Relaxed surfaces of C17H23 (P-3)

Miller indices refer to the conventional cell with roughly a = 4.4 Å, c = 39.4 Å. A slab's termination, or an adsorbate's site, needn't be the most stable one. Unless it was free, the lattice is the bulk crystal's, which may come from another functional.

A (0001) slab (34 C and 46 H atoms), relaxed in r2SCAN+rVV10 with the first 56 atoms held:
80
Lattice="4.3575 0 0 -2.1787 3.7737 0 0 0 51.9497" pbc="T T F"
H 0 2.516 10.922
H 1.391 0.602 12.478
H 3.141 0.904 12.478
H 2.004 2.269 12.478
C 2.179 1.258 12.842
H 2.179 1.258 13.929
H 0.205 1.005 15.502
H -1.411 3.094 15.502
H 1.206 3.449 15.502
C 0 0 15.867
H 0 0 16.954
H -0.865 1.968 18.472
H 0.908 2.04 18.472
H -0.042 3.539 18.472
C 0 2.516 18.84
H 0 2.516 19.927
H 2.179 1.258 20.867
C 2.179 1.258 21.955
H 2.221 0.234 22.322
H 1.271 1.733 22.322
H 3.044 1.806 22.322
H 0 0 23.841
C 0 0 24.928
H 0.973 0.325 25.292
H 3.59 0.68 25.292
H 1.974 2.769 25.292
H 0 2.516 26.865
C 0 2.516 27.952
H 0.174 1.505 28.317
H -0.962 2.87 28.317
H 0.788 3.172 28.317
H 2.179 1.258 29.872
C 2.179 1.258 30.959
H 2.027 0.244 31.324
H 3.133 1.634 31.324
H 1.376 1.897 31.324
H 0 0 32.833
C 0 0 33.92
H 0.512 0.891 34.284
H -1.663 2.885 34.284
H 1.151 3.772 34.284
H 1.454 0 36.595
H -0.727 1.259 36.595
H 1.452 2.515 36.595
C 1.453 0 37.699
C -0.726 1.258 37.699
C 1.452 2.516 37.699
C 2.905 0 38.186
C 0.726 1.258 38.186
C -1.453 2.516 38.186
C 2.905 0 39.734
C 0.726 1.258 39.734
C -1.453 2.516 39.734
C 0 0 40.247
C 2.179 1.258 40.247
C 0 2.516 40.247
H -0.512 0.89 6.347
H 1.664 2.885 6.347
H -1.152 3.772 6.347
C 0 0 6.708
H 0 0 7.795
H 0.696 1.762 9.471
H -1.001 2.29 9.471
H 0.305 3.496 9.471
C 0 2.516 9.835
C 0 0 41.788
C 2.179 1.258 41.788
C 0 2.516 41.788
C 1.452 0 42.301
C -0.726 1.258 42.301
C 1.453 2.516 42.301
C 1.453 0 43.849
C -0.726 1.258 43.849
C 1.452 2.516 43.849
C 2.905 0 44.336
C 0.726 1.258 44.336
C -1.452 2.516 44.336
H 2.905 0 45.44
H 0.726 1.258 45.44
H -1.453 2.516 45.44

A (0001) slab (34 C and 46 H atoms), relaxed in r2SCAN+rVV10 with the first 66 atoms held:
80
Lattice="4.3575 0 0 -2.1787 3.7737 0 0 0 53.3205" pbc="T T F"
H 0.973 0.325 10.935
H 3.59 0.68 10.935
H 1.974 2.769 10.935
H 0 2.516 12.508
C 0 2.516 13.595
H 0.174 1.505 13.96
H -0.962 2.87 13.96
H 0.788 3.172 13.96
H 2.179 1.258 15.515
C 2.179 1.258 16.602
H 2.027 0.244 16.967
H 3.133 1.634 16.967
H 1.376 1.897 16.967
H 0 0 18.476
C 0 0 19.563
H 0.512 0.891 19.927
H -1.663 2.885 19.927
H 1.151 3.772 19.927
H 1.454 0 22.238
H -0.727 1.259 22.238
H 1.452 2.515 22.238
C 1.453 0 23.342
C -0.726 1.258 23.342
C 1.452 2.516 23.342
C 2.905 0 23.829
C 0.726 1.258 23.829
C -1.453 2.516 23.829
C 2.905 0 25.377
C 0.726 1.258 25.377
C -1.453 2.516 25.377
C 0 0 25.89
C 2.179 1.258 25.889
C 0 2.516 25.889
C 0 0 27.431
C 2.179 1.258 27.431
C 0 2.516 27.431
C 1.452 0 27.944
C -0.726 1.258 27.944
C 1.453 2.516 27.944
C 1.452 0 29.491
C -0.726 1.258 29.491
C 1.453 2.516 29.491
C 2.905 0 29.978
C 0.726 1.258 29.978
C -1.452 2.516 29.978
H 2.904 0 31.083
H 0.727 1.259 31.083
H -1.452 2.515 31.083
H 1.027 0.002 33.393
H 3.842 0.889 33.393
H 1.667 2.883 33.393
C 0 0 33.758
H 0 0 34.845
H 0.802 1.877 36.354
H -0.954 2.14 36.354
H 0.152 3.53 36.354
C 0 2.516 36.719
H 0 2.516 37.805
H 1.391 0.602 39.361
H 3.141 0.904 39.361
H 2.004 2.269 39.361
C 2.179 1.258 39.726
H 2.179 1.258 40.813
H 0.205 1.005 42.385
H -1.411 3.094 42.385
H 1.206 3.449 42.385
H 2.179 1.258 6.376
C 2.179 1.258 7.464
H 2.46 0.272 7.829
H 1.184 1.507 7.829
H 2.892 1.994 7.829
H 0 0 9.483
C 0 0 10.571
C 0 0 42.75
H 0 0 43.837
H -0.713 1.779 45.492
H 0.994 2.266 45.492
H -0.281 3.502 45.492
C 0 2.516 45.856
H 0 2.516 46.944
